Relaxed structures: Li2TlI3

In Li2TlI3, a fraction x of the I atoms was replaced by Cl. Every composition used one cell of 12 atoms with 6 of these sites, and the atoms and the lattice relaxed.

Li2TlI3 (P-4m2), relaxed in HSE06 (our DFT code):
{"group": "P-4m2", "cell": {"a": 4.385, "c": 10.884}, "sites": [["I", "1d", 0, 0, 0.5], ["I", "2f", 0.5, 0.5, 0.1901], ["Li", "2g", 0, 0.5, 0.6521], ["Tl", "1a", 0, 0, 0]]}

Li2TlI3 (P-4m2), relaxed in PBEsol (our DFT code):
{"group": "P-4m2", "cell": {"a": 4.273, "c": 10.796}, "sites": [["I", "1d", 0, 0, 0.5], ["I", "2f", 0.5, 0.5, 0.1846], ["Li", "2g", 0, 0.5, 0.655], ["Tl", "1a", 0, 0, 0]]}

Li2TlI3 (P-4m2), relaxed in LDA (GPAW):
{"group": "P-4m2", "cell": {"a": 4.192, "c": 10.65}, "sites": [["I", "1d", 0, 0, 0.5], ["I", "2f", 0.5, 0.5, 0.1834], ["Li", "2g", 0, 0.5, 0.6556], ["Tl", "1a", 0, 0, 0]]}

Li2TlI3 (P-4m2), relaxed in r2SCAN+rVV10 (VASP):
{"group": "P-4m2", "cell": {"a": 4.318, "c": 10.802}, "sites": [["I", "1d", 0, 0, 0.5], ["I", "2f", 0.5, 0.5, 0.189], ["Li", "2g", 0, 0.5, 0.6519], ["Tl", "1a", 0, 0, 0]]}

Li2TlI3 (P-4m2), relaxed in mBEEF (VASP):
{"group": "P-4m2", "cell": {"a": 4.427, "c": 10.828}, "sites": [["I", "1d", 0, 0, 0.5], ["I", "2f", 0.5, 0.5, 0.1943], ["Li", "2g", 0, 0.5, 0.6524], ["Tl", "1a", 0, 0, 0]]}

Li2TlI3 (P-4m2), relaxed in HISS (our DFT code):
{"group": "P-4m2", "cell": {"a": 4.355, "c": 10.867}, "sites": [["I", "1d", 0, 0, 0.5], ["I", "2f", 0.5, 0.5, 0.1886], ["Li", "2g", 0, 0.5, 0.6528], ["Tl", "1a", 0, 0, 0]]}

Li2TlI3 (P-4m2), relaxed in WC (SIESTA):
{"group": "P-4m2", "cell": {"a": 4.3, "c": 10.973}, "sites": [["I", "1d", 0, 0, 0.5], ["I", "2f", 0.5, 0.5, 0.1815], ["Li", "2g", 0, 0.5, 0.6557], ["Tl", "1a", 0, 0, 0]]}

Li2TlI2Cl (I-42m), unstable to distortion according to a learned potential, relaxed in PBEsol (our DFT code):
{"group": "I-42m", "cell": {"a": 5.859, "c": 20.673}, "sites": [["Cl", "4e", 0, 0, 0.1545], ["I", "4c", 0, 0.5, 0], ["I", "4e", 0, 0, 0.3406], ["Li", "8i", 0.2164, 0.2164, 0.0835], ["Tl", "4d", 0, 0.5, 0.25]]}

Li2TlI2Cl (I-42m), unstable to distortion according to a learned potential, relaxed in r2SCAN (our DFT code):
{"group": "I-42m", "cell": {"a": 5.969, "c": 20.911}, "sites": [["Cl", "4e", 0, 0, 0.1517], ["I", "4c", 0, 0.5, 0], ["I", "4e", 0, 0, 0.3412], ["Li", "8i", 0.217, 0.217, 0.0825], ["Tl", "4d", 0, 0.5, 0.25]]}

Li2TlI2Cl (I-42m), unstable to distortion according to a learned potential, relaxed in LDA (GPAW):
{"group": "I-42m", "cell": {"a": 5.737, "c": 20.344}, "sites": [["Cl", "4e", 0, 0, 0.1571], ["I", "4c", 0, 0.5, 0], ["I", "4e", 0, 0, 0.3411], ["Li", "8i", 0.2161, 0.2161, 0.0842], ["Tl", "4d", 0, 0.5, 0.25]]}

Li2TlI2Cl (I-42m), unstable to distortion according to a learned potential, relaxed in HISS (our DFT code):
{"group": "I-42m", "cell": {"a": 5.967, "c": 20.866}, "sites": [["Cl", "4e", 0, 0, 0.1506], ["I", "4c", 0, 0.5, 0], ["I", "4e", 0, 0, 0.3408], ["Li", "8i", 0.2168, 0.2168, 0.0821], ["Tl", "4d", 0, 0.5, 0.25]]}

Li2TlICl2 (I-42m), relaxed in PBEsol (our DFT code):
{"group": "I-42m", "cell": {"a": 5.682, "c": 19.269}, "sites": [["Cl", "4c", 0, 0.5, 0], ["Cl", "4e", 0, 0, 0.1422], ["I", "4e", 0, 0, 0.3481], ["Li", "8i", 0.2244, 0.2244, 0.0658], ["Tl", "4d", 0, 0.5, 0.25]]}

Li2TlICl2 (I-42m), relaxed in r2SCAN (our DFT code):
{"group": "I-42m", "cell": {"a": 5.77, "c": 19.427}, "sites": [["Cl", "4c", 0, 0.5, 0], ["Cl", "4e", 0, 0, 0.1395], ["I", "4e", 0, 0, 0.3496], ["Li", "8i", 0.2248, 0.2248, 0.0647], ["Tl", "4d", 0, 0.5, 0.25]]}

Li2TlICl2 (I-42m), relaxed in LDA (GPAW):
{"group": "I-42m", "cell": {"a": 5.56, "c": 18.984}, "sites": [["Cl", "4c", 0, 0.5, 0], ["Cl", "4e", 0, 0, 0.1452], ["I", "4e", 0, 0, 0.3488], ["Li", "8i", 0.2234, 0.2234, 0.0666], ["Tl", "4d", 0, 0.5, 0.25]]}

Li2TlICl2 (I-42m), relaxed in r2SCAN+rVV10 (VASP):
{"group": "I-42m", "cell": {"a": 5.708, "c": 19.203}, "sites": [["Cl", "4c", 0, 0.5, 0], ["Cl", "4e", 0, 0, 0.1416], ["I", "4e", 0, 0, 0.3506], ["Li", "8i", 0.2238, 0.2238, 0.0653], ["Tl", "4d", 0, 0.5, 0.25]]}

Li2TlICl2 (I-42m), relaxed in mBEEF (VASP):
{"group": "I-42m", "cell": {"a": 5.863, "c": 19.25}, "sites": [["Cl", "4c", 0, 0.5, 0], ["Cl", "4e", 0, 0, 0.1289], ["I", "4e", 0, 0, 0.3502], ["Li", "8i", 0.223, 0.223, 0.059], ["Tl", "4d", 0, 0.5, 0.25]]}

Li2TlICl2 (I-42m), relaxed in HISS (our DFT code):
{"group": "I-42m", "cell": {"a": 5.775, "c": 19.382}, "sites": [["Cl", "4c", 0, 0.5, 0], ["Cl", "4e", 0, 0, 0.1382], ["I", "4e", 0, 0, 0.349], ["Li", "8i", 0.225, 0.225, 0.0642], ["Tl", "4d", 0, 0.5, 0.25]]}

Li2TlICl2 (I-42m), relaxed in WC (SIESTA):
{"group": "I-42m", "cell": {"a": 5.716, "c": 19.503}, "sites": [["Cl", "4c", 0, 0.5, 0], ["Cl", "4e", 0, 0, 0.1457], ["I", "4e", 0, 0, 0.3473], ["Li", "8i", 0.2242, 0.2242, 0.0669], ["Tl", "4d", 0, 0.5, 0.25]]}

Li4Tl2ICl5 (I-42m), relaxed in PBEsol (our DFT code):
{"group": "I-42m", "cell": {"a": 5.479, "c": 19.333}, "sites": [["Cl", "2b", 0, 0, 0.5], ["Cl", "8h", 0, 0.5, 0.1543], ["I", "2a", 0, 0, 0], ["Li", "8i", 0.2218, 0.2218, 0.4179], ["Tl", "4e", 0, 0, 0.2371]]}

Li4Tl2ICl5 (I-42m), relaxed in r2SCAN (our DFT code):
{"group": "I-42m", "cell": {"a": 5.552, "c": 19.501}, "sites": [["Cl", "2b", 0, 0, 0.5], ["Cl", "8h", 0, 0.5, 0.1529], ["I", "2a", 0, 0, 0], ["Li", "8i", 0.2221, 0.2221, 0.4187], ["Tl", "4e", 0, 0, 0.2364]]}

Li4Tl2ICl5 (I-42m), relaxed in LDA (GPAW):
{"group": "I-42m", "cell": {"a": 5.364, "c": 19.037}, "sites": [["Cl", "2b", 0, 0, 0.5], ["Cl", "8h", 0, 0.5, 0.1556], ["I", "2a", 0, 0, 0], ["Li", "8i", 0.2219, 0.2219, 0.4172], ["Tl", "4e", 0, 0, 0.2394]]}

Li4Tl2ICl5 (I-42m), relaxed in HISS (our DFT code):
{"group": "I-42m", "cell": {"a": 5.555, "c": 19.5}, "sites": [["Cl", "2b", 0, 0, 0.5], ["Cl", "8h", 0, 0.5, 0.1521], ["I", "2a", 0, 0, 0], ["Li", "8i", 0.2214, 0.2214, 0.4192], ["Tl", "4e", 0, 0, 0.2336]]}

Li2TlCl3 (P-4m2), relaxed in HSE06 (our DFT code):
{"group": "P-4m2", "cell": {"a": 3.869, "c": 9.436}, "sites": [["Cl", "1d", 0, 0, 0.5], ["Cl", "2f", 0.5, 0.5, 0.2041], ["Li", "2g", 0, 0.5, 0.6445], ["Tl", "1a", 0, 0, 0]]}

Li2TlCl3 (P-4m2), relaxed in PBEsol (our DFT code):
{"group": "P-4m2", "cell": {"a": 3.79, "c": 9.37}, "sites": [["Cl", "1d", 0, 0, 0.5], ["Cl", "2f", 0.5, 0.5, 0.199], ["Li", "2g", 0, 0.5, 0.6476], ["Tl", "1a", 0, 0, 0]]}

Li2TlCl3 (P-4m2), relaxed in r2SCAN (our DFT code):
{"group": "P-4m2", "cell": {"a": 3.838, "c": 9.415}, "sites": [["Cl", "1d", 0, 0, 0.5], ["Cl", "2f", 0.5, 0.5, 0.2024], ["Li", "2g", 0, 0.5, 0.6457], ["Tl", "1a", 0, 0, 0]]}

Li2TlCl3 (P-4m2), relaxed in LDA (GPAW):
{"group": "P-4m2", "cell": {"a": 3.71, "c": 9.244}, "sites": [["Cl", "1d", 0, 0, 0.5], ["Cl", "2f", 0.5, 0.5, 0.1972], ["Li", "2g", 0, 0.5, 0.6487], ["Tl", "1a", 0, 0, 0]]}

Li2TlCl3 (P-4m2), relaxed in r2SCAN+rVV10 (VASP):
{"group": "P-4m2", "cell": {"a": 3.806, "c": 9.323}, "sites": [["Cl", "1d", 0, 0, 0.5], ["Cl", "2f", 0.5, 0.5, 0.2036], ["Li", "2g", 0, 0.5, 0.6436], ["Tl", "1a", 0, 0, 0]]}

Li2TlCl3 (P-4m2), relaxed in mBEEF (VASP):
{"group": "P-4m2", "cell": {"a": 3.873, "c": 9.363}, "sites": [["Cl", "1d", 0, 0, 0.5], ["Cl", "2f", 0.5, 0.5, 0.2078], ["Li", "2g", 0, 0.5, 0.6448], ["Tl", "1a", 0, 0, 0]]}

Li2TlCl3 (P-4m2), relaxed in HISS (our DFT code):
{"group": "P-4m2", "cell": {"a": 3.839, "c": 9.404}, "sites": [["Cl", "1d", 0, 0, 0.5], ["Cl", "2f", 0.5, 0.5, 0.2028], ["Li", "2g", 0, 0.5, 0.6453], ["Tl", "1a", 0, 0, 0]]}

Li2TlCl3 (P-4m2), relaxed in WC (SIESTA):
{"group": "P-4m2", "cell": {"a": 3.818, "c": 9.495}, "sites": [["Cl", "1d", 0, 0, 0.5], ["Cl", "2f", 0.5, 0.5, 0.195], ["Li", "2g", 0, 0.5, 0.6488], ["Tl", "1a", 0, 0, 0]]}
